Relaxed crystal structures

SiAsN3 (P21), relaxed in r2SCAN:
{"group": "P2_1", "cell": {"a": 5.423, "b": 4.856, "c": 5.417, "beta": 119.74}, "sites": [["Si", "2a", 0.1654, 0, 0.1649], ["As", "2a", 0.5009, 0.505, 0.1809], ["N", "2a", 0.1575, 0.6554, 0.0746], ["N", "2a", 0.2423, 0.0893, 0.4902], ["N", "2a", 0.4124, 0.1455, 0.0794]]}

GeAsN3 (P21), relaxed in r2SCAN:
{"group": "P2_1", "cell": {"a": 5.548, "b": 4.976, "c": 5.537, "beta": 119.75}, "sites": [["Ge", "2a", 0.1704, 0, 0.1807], ["As", "2a", 0.5017, 0.5086, 0.1729], ["N", "2a", 0.1672, 0.6445, 0.0848], ["N", "2a", 0.2384, 0.1107, 0.5118], ["N", "2a", 0.4233, 0.1542, 0.0854]]}

SnPN3 (P21), relaxed in r2SCAN:
{"group": "P2_1", "cell": {"a": 5.534, "b": 4.854, "c": 5.727, "beta": 118.12}, "sites": [["Sn", "2a", 0.1919, 0, 0.2257], ["P", "2a", 0.4866, 0.5143, 0.141], ["N", "2a", 0.1799, 0.6066, 0.0908], ["N", "2a", 0.2832, 0.1186, 0.5833], ["N", "2a", 0.4532, 0.174, 0.0858]]}

SnAsN3 (P21), relaxed in r2SCAN:
{"group": "P2_1", "cell": {"a": 5.755, "b": 5.129, "c": 5.872, "beta": 118.82}, "sites": [["Sn", "2a", 0.1831, 0, 0.2154], ["As", "2a", 0.4942, 0.517, 0.1508], ["N", "2a", 0.173, 0.6279, 0.0854], ["N", "2a", 0.2623, 0.1387, 0.5583], ["N", "2a", 0.4416, 0.1674, 0.0944]]}
